Relaxed point defects in Ba2SnZrO6 (P4/mmm)

Each is one defect in a periodic cell, named by the atoms that it adds and removes. Nearby atoms may have rearranged, and its site needn't be the most stable one. Unless it was free, the lattice is the bulk crystal's, which may come from another functional.

O in place of one Zr atom (Ba20O61Sn10Zr9, charge -4), loosely relaxed in r2SCAN:
100
Lattice="-4.1761 -8.3522 0 -8.3522 4.1761 0 4.1761 0 -16.6229" pbc="T T T"
O -2.065 -6.292 -16.618
Ba -4.158 -4.186 -16.611
Ba -0.009 -4.153 -16.62
Ba -4.136 0.03 -16.619
Ba 0.01 0.011 -16.6
Ba 4.164 0 -16.613
O -2.089 2.126 -16.618
O -4.136 -2.07 -14.778
O -6.263 0.028 -14.766
O -2.073 -4.172 -14.655
Sn -6.245 -2.067 -14.721
O -4.17 -6.268 -14.609
O 0.032 -6.245 -14.6
O -6.265 -4.154 -14.559
Sn -2.075 -2.098 -14.566
O 0.01 -2.058 -14.602
Sn 2.09 -2.086 -14.574
O -2.071 0.015 -14.591
O 2.102 0.018 -14.558
O -4.169 2.104 -14.597
Sn -2.079 -6.231 -14.546
Sn -2.078 2.104 -14.55
O -5.8 -1.862 -12.797
O -2.092 -2.085 -12.553
O 2.073 -2.128 -12.555
O -2.088 -6.242 -12.535
Ba -0.004 -0.004 -12.482
O -2.082 2.096 -12.525
Ba -8.388 -4.208 -12.428
Ba -4.147 0.02 -12.374
Ba 0.152 -4.323 -12.322
Ba -4.377 -4.025 -12.278
O -6.881 -2.29 -11.916
O 2.033 0.014 -10.472
O -4.221 -6.354 -10.397
Zr -2.124 -6.261 -10.421
O -2.119 -4.183 -10.402
O -4.038 -2.081 -10.382
Zr -2.092 -2.113 -10.424
O 0.021 -2.071 -10.39
O -2.058 -0.046 -10.423
O -6.26 0.143 -10.366
Zr -6.267 2.083 -10.4
O -4.181 2.092 -10.423
Zr -2.098 2.068 -10.375
O -6.2 -4.364 -10.227
O -8.564 -2.102 -10.173
Ba -8.194 -4.022 -8.487
Ba -4.309 -4.036 -8.451
Ba -8.202 -0.156 -8.476
Ba -4.338 -0.186 -8.51
O -2.252 -6.288 -8.264
O -2.064 -2.074 -8.274
Ba -0.013 -0.014 -8.347
O -6.25 2.153 -8.275
O -2.103 1.952 -8.249
O -6.235 -2.076 -8.103
Zr -2.118 -6.254 -6.254
Zr -6.287 -6.293 -6.224
O -2.093 -4.178 -6.155
O -8.381 -2.095 -6.168
Zr -6.268 -2.091 -6.185
Zr -2.075 -2.106 -6.236
O 0.011 -2.076 -6.154
Zr -6.245 2.101 -6.235
O -4.201 -6.282 -6.095
O -10.463 -4.169 -6.117
O -6.263 -4.203 -6.149
O -4.157 -2.09 -6.098
O -6.274 0.019 -6.127
O -2.071 -0.022 -6.088
O -4.181 2.088 -6.106
O -6.296 -6.248 -4.065
Ba -8.358 -4.176 -4.139
Ba -4.18 -4.185 -4.139
O -10.424 -2.05 -4.093
O -2.051 -2.128 -4.071
Ba -8.347 0.01 -4.145
Ba -4.172 -0.003 -4.13
Ba -0.002 -0.003 -4.137
O -6.264 2.082 -4.073
O -6.288 -2.097 -4.029
O -4.177 -6.255 -2.07
O -10.432 -4.173 -2.086
Sn -10.436 -2.082 -2.091
O -4.163 -2.091 -2.063
Sn -2.083 -2.085 -2.053
O -2.084 0.005 -2.065
Sn -6.256 2.099 -2.051
Sn -6.261 -6.262 -2.048
O -6.271 -4.177 -2.004
O -2.079 -4.171 -1.996
O -8.349 -2.077 -2.005
Sn -6.258 -2.083 -2.03
O -6.253 0.014 -2.025
O -8.344 2.097 -2.026
O -4.173 2.091 -2.017
O -10.49 -2.167 -0.08
O -6.181 -2.061 -0.007
O -2.085 -2.003 -0.012

O in place of one Zr atom (Ba20O61Sn10Zr9, charge -1, atomic moments summing to 0.9 μB), loosely relaxed in r2SCAN:
100
Lattice="-4.1761 -8.3522 0 -8.3522 4.1761 0 4.1761 0 -16.6229" pbc="T T T"
Ba -0.005 -4.161 -16.609
O -2.034 -2.072 -16.62
Ba -0.005 0.002 -16.62
O -6.269 -4.208 -14.658
Sn -6.258 -2.1 -14.653
O -4.146 -2.089 -14.661
O -4.191 -6.273 -14.559
Sn -2.093 -6.251 -14.582
O -0.026 -6.256 -14.628
O -2.101 -4.169 -14.572
Sn 2.091 -2.076 -14.565
O -6.267 0.026 -14.621
O 2.081 0.009 -14.569
O -4.181 2.078 -14.571
Sn -2.111 2.077 -14.561
Sn -2.077 -2.094 -14.548
O -0.009 -2.076 -14.515
O -2.088 0.001 -14.521
O -6.239 -2.113 -12.692
Ba -4.199 -4.171 -12.598
Ba 0.037 -0.004 -12.563
O -2.131 -6.249 -12.541
Ba -8.258 -4.032 -12.489
O -2.188 -2.079 -12.477
O 2.098 -2.047 -12.524
Ba -4.33 -0.114 -12.514
O -2.104 2.158 -12.492
Ba 0.208 -4.362 -12.397
Zr -2.112 -6.274 -10.422
O -4.291 -6.218 -10.4
O -2.18 -4.149 -10.397
O -6.015 -3.917 -10.404
O -5.77 -2.55 -10.369
O -4.397 -2.287 -10.407
Zr -1.971 -2.166 -10.408
O -8.516 -2.127 -10.398
O -0.028 -2.098 -10.396
O -2.296 -0.03 -10.408
O 1.869 0.047 -10.403
O -6.124 0.187 -10.388
Zr -2.112 1.941 -10.413
Zr -6.176 2.136 -10.423
O -4.118 2.435 -10.411
Ba -8.146 -0.19 -8.463
Ba -8.274 -4.036 -8.359
O -2.203 -2.066 -8.351
O -2.141 -6.251 -8.29
O -6.293 -6.19 -8.339
Ba -4.307 -0.104 -8.317
Ba 0.044 0.001 -8.264
O -6.242 2.146 -8.304
Ba -4.177 -4.193 -8.238
O -6.223 -2.114 -8.117
O -0.005 -2.07 -6.259
Zr -6.287 -6.274 -6.214
O -4.19 -6.266 -6.219
Zr -2.081 -6.254 -6.214
O -10.447 -4.163 -6.202
O -2.112 -4.167 -6.211
O -8.364 -2.075 -6.176
Zr -6.252 -2.101 -6.157
Zr -2.078 -2.095 -6.226
O -6.269 0.017 -6.178
O -2.083 0.002 -6.248
Zr -6.259 2.096 -6.226
O -4.182 2.08 -6.196
O -6.268 -4.196 -6.139
O -4.158 -2.078 -6.12
O -6.267 -6.286 -4.104
O -2.099 -6.257 -4.1
Ba -8.36 -4.179 -4.105
Ba -4.177 -4.18 -4.099
O -6.284 -2.091 -4.051
O -2.046 -2.076 -4.113
Ba -8.346 0.007 -4.113
Ba -4.176 -0.002 -4.109
Ba -0.001 0.003 -4.116
O -6.289 2.106 -4.102
Sn -6.268 -6.264 -2.061
O -4.182 -6.262 -2.062
O -10.447 -4.175 -2.05
O -6.265 -4.181 -2.051
O -2.086 -4.171 -2.065
Sn -10.444 -2.084 -2.069
O -4.169 -2.09 -2.082
Sn -2.089 -2.085 -2.063
O -6.268 0.002 -2.069
O -2.095 0.002 -2.062
Sn -6.27 2.087 -2.058
O -4.183 2.09 -2.076
O -8.358 -2.091 -2.035
Sn -6.264 -2.089 -2.034
O -8.357 2.094 -2.047
O -6.299 -6.265 -0.012
Ba -8.351 -4.191 -0.014
O -10.461 -2.073 -0.036
O -2.111 -2.065 -0.006
Ba -8.344 0.009 -0.002
Ba -0.017 -0.011 -0.003
O -6.26 2.045 -0.007

O in place of one Zr atom (Ba20O61Sn10Zr9, charge -3, atomic moments summing to 0.9 μB), loosely relaxed in r2SCAN:
100
Lattice="-4.1761 -8.3522 0 -8.3522 4.1761 0 4.1761 0 -16.6229" pbc="T T T"
O -2.028 -6.272 -16.612
Ba -4.158 -4.19 -16.62
O -2.05 -2.088 -16.62
Ba -4.152 0.014 -16.618
Ba 0.011 0.002 -16.612
O -2.101 2.127 -16.615
Sn -6.252 -2.095 -14.684
O -4.167 -2.092 -14.676
O -4.175 -6.265 -14.62
Sn -2.083 -6.246 -14.551
O -2.076 -4.179 -14.62
Sn -2.074 -2.101 -14.564
O 0.015 -2.082 -14.607
Sn 2.092 -2.096 -14.57
O -6.255 -0.012 -14.644
O -2.078 -0.004 -14.607
O 2.099 0.013 -14.58
O -4.171 2.095 -14.587
Sn -2.083 2.087 -14.56
O 0.04 -6.262 -14.479
O -6.264 -4.158 -14.523
O -5.878 -1.892 -12.669
O -2.054 -2.096 -12.552
O 2.084 -2.082 -12.554
O -2.136 -6.241 -12.536
Ba -0.003 -0.014 -12.488
O -2.076 2.045 -12.543
Ba -8.398 -4.22 -12.44
Ba -4.241 -4.106 -12.366
Ba -4.148 0.013 -12.38
Ba 0.096 -4.262 -12.338
O -6.687 -2.39 -11.646
O 2.043 0.026 -10.456
O -4.219 -6.276 -10.397
Zr -2.117 -6.263 -10.41
O -6.261 -4.31 -10.431
O -2.102 -4.172 -10.418
O -4.033 -2.072 -10.41
Zr -2.093 -2.101 -10.415
O 0.019 -2.044 -10.408
O -2.057 -0.011 -10.422
O -6.288 0.142 -10.415
Zr -6.274 2.08 -10.396
O -4.181 2.093 -10.426
Zr -2.099 2.078 -10.397
O -8.534 -2.065 -10.291
Ba -8.204 -4.009 -8.489
Ba -4.337 -4.014 -8.481
Ba -4.357 -0.177 -8.51
Ba -8.211 -0.143 -8.464
O -2.182 -6.283 -8.28
O -2.065 -2.08 -8.284
Ba -0.012 -0.009 -8.332
O -6.263 2.137 -8.284
O -2.09 2.077 -8.285
O -6.256 -2.094 -8.118
Zr -6.289 -6.272 -6.234
Zr -2.112 -6.247 -6.248
O -2.096 -4.173 -6.163
O -8.38 -2.088 -6.162
Zr -6.271 -2.087 -6.189
Zr -2.081 -2.101 -6.241
O 0.006 -2.072 -6.158
O -2.074 -0.005 -6.162
Zr -6.249 2.104 -6.238
O -4.197 -6.278 -6.133
O -10.466 -4.166 -6.146
O -6.263 -4.193 -6.125
O -4.161 -2.078 -6.124
O -6.273 0.022 -6.142
O -4.182 2.093 -6.136
O -6.292 -6.272 -4.074
Ba -8.359 -4.172 -4.142
Ba -4.181 -4.178 -4.143
O -10.432 -2.068 -4.095
O -2.07 -2.096 -4.077
Ba -8.354 0.012 -4.144
Ba -4.168 0.001 -4.133
Ba -0.006 -0.004 -4.143
O -6.254 2.085 -4.074
O -6.28 -2.081 -4.03
Sn -6.26 -6.265 -2.051
O -4.177 -6.261 -2.075
O -10.435 -4.174 -2.064
Sn -10.44 -2.085 -2.087
Sn -2.086 -2.092 -2.055
Sn -6.257 2.095 -2.051
O -6.269 -4.181 -2.014
O -2.083 -4.177 -2.018
O -8.357 -2.082 -2.002
Sn -6.262 -2.086 -2.03
O -4.167 -2.095 -2.035
O -6.258 0.011 -2.009
O -2.084 -0.001 -2.032
O -8.347 2.092 -2.03
O -4.17 2.089 -2.002
O -10.505 -2.135 -0.054
Ba -4.18 -4.164 0.001
O -2.075 -2.069 -0.002
Ba -0.016 -0.013 -0.002

O in place of one Zr atom (Ba20O61Sn10Zr9, charge +1, atomic moments summing to 0.8 μB), loosely relaxed in r2SCAN:
100
Lattice="-4.1761 -8.3522 0 -8.3522 4.1761 0 4.1761 0 -16.6229" pbc="T T T"
Ba -4.173 -4.179 -16.618
Ba -0.008 -4.157 -16.611
O -2.052 -2.071 -16.608
Ba -4.164 0.022 -16.616
Ba 0.001 0.016 -16.614
O -2.098 2.102 -16.619
O -4.199 -6.25 -14.57
Sn -2.1 -6.237 -14.573
O -0.012 -6.238 -14.602
O -6.272 -4.153 -14.58
O -2.098 -4.159 -14.558
Sn -6.262 -2.06 -14.642
O -4.16 -2.065 -14.629
Sn -2.075 -2.082 -14.551
Sn 2.095 -2.07 -14.566
O -6.263 0.018 -14.561
O 2.083 0.021 -14.571
O -4.177 2.099 -14.574
O 0.006 -2.07 -14.54
O -2.091 0.017 -14.524
Sn -2.109 2.093 -14.542
O -6.237 -2.175 -12.626
Ba 0.015 0.005 -12.579
O -2.134 -6.255 -12.535
Ba -8.314 -4.053 -12.496
Ba -4.188 -4.111 -12.514
O -2.124 -2.072 -12.504
O 2.101 -2.059 -12.525
Ba -4.27 -0.105 -12.485
O -2.105 2.204 -12.48
Ba 0.095 -4.299 -12.436
Zr -6.223 2.131 -10.45
Zr -2.109 -6.268 -10.432
O -4.271 -6.073 -10.4
O -2.092 -4.158 -10.395
O -8.507 -2.135 -10.381
O -4.127 -2.114 -10.366
Zr -2.01 -2.135 -10.416
O -0.014 -2.083 -10.43
O -2.135 0.02 -10.421
O 1.889 0.026 -10.398
O -6.176 0.123 -10.381
Zr -2.099 1.979 -10.404
O -4.141 2.351 -10.399
O -6.231 -3.868 -10.169
O -6.124 -2.547 -9.92
O -6.225 -2.293 -8.562
Ba -8.252 -0.109 -8.457
Ba -4.221 -0.06 -8.359
O -2.166 -6.271 -8.298
Ba -8.424 -4.178 -8.292
Ba -4.086 -4.228 -8.268
O -2.047 -2.07 -8.319
Ba 0.019 -0.02 -8.266
O -6.263 2.111 -8.324
O -2.111 2.097 -8.321
O -6.262 -0.062 -6.364
O -8.312 -2.1 -6.337
O -4.203 -2.102 -6.313
Zr -6.272 -6.283 -6.22
O -4.172 -6.277 -6.195
Zr -2.079 -6.272 -6.226
O -10.427 -4.199 -6.219
O -6.268 -4.173 -6.243
O -2.092 -4.185 -6.206
Zr -2.07 -2.1 -6.229
O 0.002 -2.096 -6.201
O -2.09 -0.008 -6.213
Zr -6.266 2.054 -6.224
O -4.182 2.066 -6.203
Zr -6.256 -2.124 -6.065
O -6.275 -6.255 -4.109
Ba -8.382 -4.224 -4.079
Ba -4.147 -4.217 -4.081
O -10.398 -2.096 -4.121
O -6.268 -2.07 -4.098
O -2.112 -2.089 -4.117
Ba -8.384 0.028 -4.083
Ba -4.136 0.022 -4.083
Ba -0.002 -0.008 -4.108
O -6.265 2.035 -4.117
Sn -6.261 -6.255 -2.057
O -4.172 -6.261 -2.09
O -10.442 -4.181 -2.087
O -6.262 -4.163 -2.078
O -2.086 -4.174 -2.082
Sn -10.432 -2.089 -2.075
O -8.339 -2.09 -2.069
O -4.186 -2.087 -2.089
Sn -2.098 -2.085 -2.058
O -6.268 -0.006 -2.062
O -2.091 0.006 -2.073
O -8.358 2.089 -2.079
Sn -6.27 2.083 -2.056
O -4.18 2.088 -2.076
Sn -6.263 -2.086 -2.019
O -6.281 -6.245 -0.01
O -10.445 -2.081 -0.039
O -2.1 -2.082 -0.006
Ba -0.021 0.005 -0.003

O in place of one Sn atom (Ba20O61Sn9Zr10, charge -2), loosely relaxed in r2SCAN:
100
Lattice="-4.1761 -8.3522 0 -8.3522 4.1761 0 4.1761 0 -16.6229" pbc="T T T"
O -2.013 -6.283 -16.619
Ba 0.102 -4.175 -16.598
Ba -4.315 -4.033 -16.51
Ba -4.319 -0.13 -16.476
O -7.22 -2.59 -15.065
O -4.198 -6.266 -14.553
Sn -2.184 -6.265 -14.589
O -1.92 -4.237 -14.561
O -3.98 -2.149 -14.566
Sn -2.018 -2.101 -14.567
O 0 -1.953 -14.559
Sn 2.091 -2.022 -14.562
O -2.081 0.006 -14.579
O 2.164 0.04 -14.59
O -6.329 0.192 -14.559
Sn -2.134 2.02 -14.564
O -4.19 2.099 -14.579
O 0.079 -6.165 -14.473
O -6.227 -4.327 -14.467
Ba -4.362 -0.171 -12.708
O -1.983 -6.293 -12.55
Ba 0.154 -4.196 -12.56
Ba -4.302 -4.01 -12.626
Ba -8.234 -4.153 -12.53
O -1.999 -2.087 -12.485
O 2.088 -1.964 -12.477
Ba -0.017 0.004 -12.487
O -2.109 2.012 -12.49
O -6.309 -2.098 -12.341
O -4.167 -6.268 -10.429
Zr -2.082 -6.244 -10.438
O -2.076 -4.174 -10.373
Zr -6.266 -2.085 -10.403
O -4.154 -2.085 -10.355
Zr -2.077 -2.096 -10.431
O -6.254 0.03 -10.351
Zr -6.242 2.109 -10.417
O -4.165 2.116 -10.351
Zr -2.09 2.07 -10.429
O -6.259 -4.196 -10.334
O -8.367 -2.082 -10.288
O 0.019 -2.072 -10.346
O -2.057 -0.01 -10.33
O 2.087 0.024 -10.344
O -2.131 -6.243 -8.306
Ba -8.35 -4.167 -8.321
Ba -4.185 -4.179 -8.339
O -2.078 -2.102 -8.29
Ba -8.339 0.011 -8.328
Ba -4.176 -0.003 -8.33
Ba 0.007 0.004 -8.324
O -6.254 2.106 -8.285
O -2.07 2.075 -8.293
O -6.243 -2.08 -8.231
Zr -6.269 -6.264 -6.215
O -4.183 -6.262 -6.19
Zr -2.095 -6.259 -6.237
O -10.446 -4.172 -6.207
O -6.273 -4.177 -6.2
O -2.094 -4.175 -6.2
O -8.363 -2.086 -6.209
Zr -6.269 -2.084 -6.2
O -4.175 -2.089 -6.177
Zr -2.091 -2.091 -6.221
O 0.001 -2.085 -6.206
O -6.271 0.006 -6.183
O -2.091 -0.001 -6.212
Zr -6.263 2.089 -6.214
O -4.178 2.092 -6.214
O -6.304 -6.257 -4.11
Ba -8.362 -4.186 -4.082
Ba -4.197 -4.171 -4.111
O -10.442 -2.099 -4.13
O -6.288 -2.1 -4.085
O -2.075 -2.069 -4.118
Ba -8.353 0 -4.086
Ba -4.177 -0.002 -4.114
Ba -0.019 -0.001 -4.128
O -6.257 2.081 -4.101
O -4.211 -6.271 -2.137
Sn -6.281 -6.247 -2.054
O -10.465 -4.196 -2.089
O -6.279 -4.18 -2.075
O -2.104 -4.163 -2.125
Sn -10.479 -2.093 -2.12
O -8.373 -2.096 -2.055
O -4.176 -2.091 -2.112
Sn -2.095 -2.084 -2.08
O -6.26 -0.015 -2.087
O -2.102 0.014 -2.102
O -8.361 2.083 -2.095
Sn -6.271 2.06 -2.053
O -4.182 2.078 -2.05
Sn -6.271 -2.103 -2.046
O -10.455 -1.996 -0.123
Ba -8.358 4.073 -0.102
O -6.181 -2.1 -0.028
O -2.114 -2.018 -0.046
Ba -4.207 0 -0.039
O -6.272 2.076 -0.02

O in place of one Sn atom (Ba20O61Sn9Zr10, charge -4), loosely relaxed in r2SCAN:
100
Lattice="-4.1761 -8.3522 0 -8.3522 4.1761 0 4.1761 0 -16.6229" pbc="T T T"
O -1.975 -6.315 -16.61
Ba -4.333 -4.014 -16.507
Ba -4.313 -0.158 -16.484
Ba 0.237 -4.44 -16.411
O -7.759 -2.456 -14.934
O -0.038 1.851 -14.701
Sn -2.265 -6.244 -14.563
O -6.103 -4.432 -14.592
O -2.242 -4.179 -14.598
Sn -2.05 -2.11 -14.578
O -0.016 -2.004 -14.562
Sn 2.113 -1.998 -14.556
Sn -2.102 1.986 -14.588
O -4.013 -2.04 -14.546
O -2.092 -0.018 -14.511
O 2.168 0.035 -14.543
O -6.298 0.219 -14.508
O -4.166 2.098 -14.53
O -0.345 -5.927 -14.087
Ba -8.084 -3.987 -12.787
Ba -4.33 -3.995 -12.691
Ba -4.345 -0.14 -12.704
O -2.397 -6.233 -12.472
Ba 0.16 -4.077 -12.463
O -2.003 -2.117 -12.467
O 2.064 -1.962 -12.46
Ba -0.031 -0.001 -12.501
O -2.022 2.022 -12.469
O -6.219 -2.056 -12.317
Zr -2.118 -6.23 -10.457
O -8.388 -2.056 -10.4
Zr -6.273 -2.065 -10.397
Zr -2.085 -2.08 -10.416
Zr -2.092 2.095 -10.438
Zr -6.219 2.151 -10.418
O -6.266 -4.177 -10.326
O -2.079 -4.159 -10.317
O -4.155 -2.067 -10.285
O 0.019 -2.06 -10.332
O -2.064 0.001 -10.338
O 2.065 0.041 -10.298
O -6.269 0.05 -10.318
O -4.166 2.102 -10.328
O -4.195 -6.263 -10.22
O -2.041 -6.235 -8.288
Ba -8.337 -4.158 -8.344
Ba -4.184 -4.173 -8.339
Ba 0.015 -4.152 -8.339
O -2.042 -2.085 -8.285
Ba -4.167 0.014 -8.335
Ba -0.001 0.011 -8.332
O -6.244 2.11 -8.283
O -2.128 2.077 -8.278
O -6.315 -2.089 -8.24
O -4.159 -2.082 -6.256
Zr -6.258 -6.263 -6.219
O -4.168 -6.262 -6.232
Zr -2.074 -6.263 -6.247
O -10.435 -4.175 -6.219
O -6.247 -4.182 -6.212
O -2.077 -4.175 -6.205
O -8.342 -2.096 -6.157
Zr -6.25 -2.09 -6.198
Zr -2.078 -2.089 -6.217
O 0.015 -2.095 -6.197
O -6.254 -0.001 -6.21
O -2.07 0 -6.215
Zr -6.249 2.089 -6.219
O -4.167 2.089 -6.211
O -2.104 -6.28 -4.153
O -6.28 -6.269 -4.11
Ba -8.322 -4.207 -4.089
Ba -4.169 -4.183 -4.081
O -6.172 -2.127 -4.12
O -2.101 -2.064 -4.133
Ba -8.322 -0.006 -4.101
Ba -4.149 -0.008 -4.103
Ba -0.002 -0.01 -4.109
O -6.216 2.061 -4.131
O -4.178 -6.292 -2.158
O -10.426 -4.242 -2.169
O -2.07 -4.157 -2.169
Sn -10.408 -2.106 -2.154
O -8.285 -2.107 -2.237
O -6.214 -0.035 -2.173
O -8.344 2.068 -2.187
O -6.247 -4.198 -2.1
Sn -6.224 -2.127 -2.06
O -4.145 -2.095 -2.103
Sn -2.07 -2.099 -2.069
O -2.079 -0.003 -2.11
Sn -6.254 2.035 -2.076
O -4.153 2.055 -2.053
Sn -6.249 -6.259 -2.029
O -10.311 -2.098 -0.228
Ba -4.185 -0.049 -0.053
O -6.338 1.942 -0.065
Ba -12.41 -4.219 -0.044
O -6.237 -2.034 -0.043
O -2.049 -2.029 -0.035

O in place of one Sn atom (Ba20O61Sn9Zr10, charge -6), loosely relaxed in r2SCAN:
100
Lattice="-4.1761 -8.3522 0 -8.3522 4.1761 0 4.1761 0 -16.6229" pbc="T T T"
Ba -8.199 -4.028 -16.553
Ba -4.327 -4.016 -16.557
Ba 0.146 -4.307 -16.524
Ba -4.329 -0.113 -16.52
O -2.006 0.011 -14.752
O -0.19 -6.262 -14.651
O -2.058 -4.15 -14.698
O -3.979 -2.016 -14.663
O 1.981 0.022 -14.656
O -4.168 -6.253 -14.631
Sn -2.156 -6.222 -14.641
O -6.26 -4.353 -14.648
Sn -2.01 -2.073 -14.644
O -0.003 -2.029 -14.609
Sn 2.082 -2 -14.629
O -6.288 0.212 -14.642
Sn -2.11 2.029 -14.578
O -4.195 2.115 -14.648
Ba -4.25 -3.944 -12.866
Ba -8.315 -4.004 -12.844
Ba 0.21 -4.338 -12.703
Ba -4.318 -0.105 -12.672
O -2.154 -6.229 -12.539
O -2.041 -2.042 -12.545
O 2.098 -1.986 -12.537
Ba -0.048 0.043 -12.525
O -2.114 1.733 -12.546
O -6.236 -1.837 -12.33
O -6.274 -4.24 -11.53
Zr -2.105 -6.22 -10.496
Zr -6.278 -5.987 -10.451
Zr -2.076 -2.042 -10.491
Zr -6.246 2.095 -10.49
O -4.189 -6.193 -10.353
Zr -6.261 -2.39 -10.425
O -8.368 -2.176 -10.364
O 0.01 -2.044 -10.383
O -2.103 -0.007 -10.391
O -6.245 0.071 -10.368
O 1.984 0.051 -10.361
O -1.976 -4.164 -10.339
O -4.151 -2.195 -10.332
O -4.181 2.201 -10.321
O -6.261 -4.209 -9.253
Ba -4.178 0.014 -8.476
Ba -8.286 0.02 -8.444
Ba -0.046 0.032 -8.43
O -2.091 -6.239 -8.304
Ba -8.523 -4.166 -8.291
Ba -4.003 -4.15 -8.291
O -2.057 -2.04 -8.305
O -6.28 -1.79 -8.269
O -2.083 1.794 -8.273
O -6.284 2.111 -8.303
Zr -6.271 -6.248 -6.298
Zr -6.257 -2.068 -6.291
O -4.171 -6.224 -6.207
Zr -2.086 -6.242 -6.243
O -10.466 -4.152 -6.181
O -6.261 -4.157 -6.224
O -2.059 -4.159 -6.192
O -8.356 -2.09 -6.206
O -4.162 -2.081 -6.232
Zr -2.069 -2.052 -6.245
O 0.004 -2.067 -6.216
Zr -6.277 2.091 -6.243
O -4.187 2.118 -6.228
O -6.28 0.034 -6.111
O -2.07 0.005 -6.095
O -6.293 -6.216 -4.158
O -6.238 -2.092 -4.157
O -2.076 -2.092 -4.15
O -2.09 -6.236 -4.149
Ba -8.338 -4.169 -4.129
Ba -4.189 -4.145 -4.125
Ba -8.341 0.017 -4.121
Ba -4.177 0.022 -4.148
Ba -0.009 0.026 -4.12
O -6.272 2.121 -4.145
O -4.206 -6.241 -2.178
O -10.436 -4.179 -2.162
O -6.266 -4.16 -2.151
O -2.09 -4.128 -2.152
O -8.323 -2.073 -2.178
O -4.161 -2.046 -2.177
O -6.255 0.011 -2.175
O -2.1 0.03 -2.198
O -8.355 2.116 -2.159
O -4.192 2.094 -2.161
Sn -6.284 -6.233 -2.114
Sn -10.441 -2.062 -2.14
Sn -6.243 -2.084 -2.114
Sn -2.075 -2.051 -2.107
Sn -6.283 2.093 -2.098
O -10.44 -2.078 -0.191
O -6.321 -6.282 -0.103
O -6.188 -2.065 -0.109
O -2.113 -1.989 -0.097
Ba -4.182 0.033 -0.07
O -6.254 2.072 -0.086

O in place of one Sn atom (Ba20O61Sn9Zr10, charge -1, atomic moments summing to 0.9 μB), loosely relaxed in r2SCAN:
100
Lattice="-4.1761 -8.3522 0 -8.3522 4.1761 0 4.1761 0 -16.6229" pbc="T T T"
O -2.076 -6.275 -16.604
Ba -4.273 -4.109 -16.503
O -6.328 -2.072 -16.467
Ba -4.264 -0.075 -16.496
O -6.682 -2.07 -15.088
O 0.335 -6.32 -14.919
Sn -2.221 -6.261 -14.577
O -6.29 -4.377 -14.586
O -1.882 -4.254 -14.582
O -3.987 -2.171 -14.59
Sn -2.024 -2.091 -14.561
Sn 2.081 -2.011 -14.562
O -0.002 -1.912 -14.581
O -2.102 0 -14.56
O 2.233 0.066 -14.587
O -6.374 0.2 -14.567
O -4.214 2.043 -14.579
Sn -2.137 2.016 -14.553
O -4.202 -6.318 -14.53
Ba -4.38 -4.018 -12.654
Ba -4.362 -0.158 -12.697
O -1.896 -6.288 -12.575
Ba 0.128 -4.23 -12.575
Ba -8.215 -4.14 -12.584
O -1.998 -2.106 -12.496
O 2.063 -1.975 -12.489
Ba -0.038 -0.005 -12.462
O -2.124 2.019 -12.48
O -6.358 -2.098 -12.35
O -4.168 -6.267 -10.465
Zr -2.087 -6.249 -10.442
O -2.083 -4.182 -10.371
Zr -6.283 -2.089 -10.399
O -4.168 -2.094 -10.397
Zr -2.092 -2.108 -10.438
O -6.263 0.025 -10.367
O 2.063 0.021 -10.355
Zr -6.253 2.109 -10.425
Zr -2.102 2.062 -10.43
O -6.266 -4.199 -10.331
O -8.372 -2.086 -10.256
O 0.01 -2.089 -10.349
O -2.06 -0.02 -10.343
O -4.176 2.108 -10.341
Ba -4.196 -4.18 -8.352
O -2.16 -6.252 -8.323
Ba -8.356 -4.176 -8.327
Ba -0.002 -4.163 -8.332
O -2.113 -2.104 -8.29
Ba -4.179 -0.008 -8.339
Ba -0.013 -0.011 -8.336
O -6.262 2.086 -8.284
O -2.062 2.067 -8.288
O -6.216 -2.063 -8.232
Zr -2.104 -6.263 -6.262
Zr -6.272 -6.267 -6.217
O -4.189 -6.267 -6.175
O -10.451 -4.173 -6.218
O -6.278 -4.179 -6.19
O -2.103 -4.179 -6.202
O -8.371 -2.082 -6.241
Zr -6.283 -2.084 -6.207
Zr -2.105 -2.097 -6.224
O -0.01 -2.085 -6.19
O -2.099 -0.007 -6.179
Zr -6.272 2.093 -6.22
O -4.183 2.082 -6.189
O -4.189 -2.089 -6.129
O -6.282 0.009 -6.139
O -6.264 -6.246 -4.087
Ba -8.358 -4.201 -4.113
Ba -4.209 -4.164 -4.127
O -10.424 -2.098 -4.143
O -6.364 -2.126 -4.074
O -2.071 -2.123 -4.096
Ba -8.355 0.017 -4.112
Ba -4.183 -0.005 -4.112
Ba -0.029 -0.01 -4.134
O -6.266 2.143 -4.084
Sn -10.479 -2.09 -2.153
O -6.283 -4.179 -2.052
O -4.18 -2.097 -2.12
Sn -2.096 -2.077 -2.067
O -6.283 -0.023 -2.118
O -2.094 0.021 -2.105
O -8.365 2.082 -2.083
Sn -6.277 2.062 -2.051
O -4.186 2.094 -2.056
Sn -6.275 -6.252 -2.04
O -4.168 -6.258 -2.03
O -2.105 -4.211 -1.999
O -10.466 -4.146 -1.975
Sn -6.288 -2.097 -2.049
O -8.431 -2.1 -1.928
Ba -4.21 0.004 -0.053
Ba -4.154 -4.089 -0.015
O -6.171 -2.089 -0.031
O -2.112 -1.996 -0.039
O -6.289 1.984 -0.032
Ba -8.338 4.066 -0.023
